Relaxed structures: Si0.125Ge0.875/Si0.96875Sn0.03125 on Si(001)

Each layer is strained to the substrate's lattice, and an alloy is one quasirandom cell.

A superlattice of the two layers (Ge41Si54Sn), relaxed in r2SCAN:
96
Lattice="7.682 0 0 0 7.682 0 0 0 33.7393" pbc="T T T"
Si 0.025 0.008 0.699
Ge 3.815 0 0.688
Ge 3.846 3.842 0.671
Ge 7.678 3.835 0.682
Si 1.9 0.007 2.105
Ge 5.783 0.006 2.107
Ge 1.925 3.837 2.13
Ge 5.757 3.836 2.137
Ge 1.915 5.796 3.54
Ge 1.944 1.889 3.562
Ge 5.736 1.914 3.589
Ge 5.766 5.769 3.568
Ge 0.004 1.917 5.009
Si 3.834 1.912 5.005
Ge 0.005 5.767 5.02
Ge 3.835 5.77 5.005
Ge 3.84 0.028 6.441
Ge 3.836 3.813 6.435
Ge 0.001 0.007 6.473
Ge 0.004 3.835 6.467
Ge 1.929 0.01 7.912
Ge 5.752 0.01 7.911
Ge 1.925 3.832 7.917
Ge 5.756 3.832 7.917
Ge 1.944 1.916 9.386
Ge 5.739 1.913 9.393
Ge 1.921 5.766 9.356
Ge 5.762 5.77 9.362
Ge 0.005 1.889 10.831
Si 3.837 1.914 10.807
Ge 0.005 5.795 10.832
Ge 3.837 5.766 10.809
Ge 3.812 0.028 12.248
Ge 3.838 3.811 12.223
Si 0.025 0.006 12.277
Ge 0.002 3.837 12.253
Si 1.903 0.01 13.673
Ge 5.779 0.009 13.67
Ge 1.929 3.832 13.696
Ge 5.752 3.83 13.687
Ge 1.941 1.888 15.136
Ge 1.922 5.794 15.102
Ge 5.758 5.762 15.117
Ge 5.738 1.918 15.151
Si 3.839 1.913 16.573
Ge 7.681 1.92 16.585
Ge 0 5.761 16.573
Ge 3.84 5.767 16.574
Si 3.854 0.025 17.954
Si 0.005 3.842 17.985
Si 3.835 3.815 17.954
Si 7.669 7.68 17.974
Si 1.924 0.003 19.283
Si 5.757 0.003 19.341
Si 1.927 3.837 19.336
Si 5.755 3.837 19.33
Si 1.921 1.888 20.665
Si 5.761 1.922 20.708
Si 1.927 5.792 20.658
Si 5.755 5.759 20.701
Si 0.022 1.897 22.046
Si 3.819 1.896 22.046
Si 0.022 5.784 22.035
Si 3.819 5.785 22.046
Si 0.117 3.843 23.34
Si 3.724 3.841 23.343
Si 3.839 0 23.453
Si 0.002 7.679 23.45
Si 1.92 3.841 24.811
Sn 5.762 3.841 24.819
Si 1.921 7.681 24.82
Si 5.762 7.681 24.829
Si 1.921 1.919 26.187
Si 1.922 5.762 26.188
Si 5.761 1.804 26.298
Si 5.761 5.877 26.298
Si 0.024 1.899 27.594
Si 3.817 1.901 27.599
Si 0.024 5.783 27.594
Si 3.817 5.781 27.598
Si 0 3.841 28.933
Si 3.842 3.842 28.945
Si 0.033 0 28.973
Si 3.809 7.681 28.976
Si 5.764 -0.001 30.295
Si 1.914 3.842 30.305
Si 5.769 3.842 30.311
Si 1.92 7.681 30.354
Si 1.916 1.929 31.681
Si 5.768 1.911 31.668
Si 1.914 5.753 31.685
Si 5.77 5.772 31.672
Si 0 1.896 33.041
Si 3.843 1.919 33.017
Si 3.843 5.763 33.017
Si 0 5.788 33.053
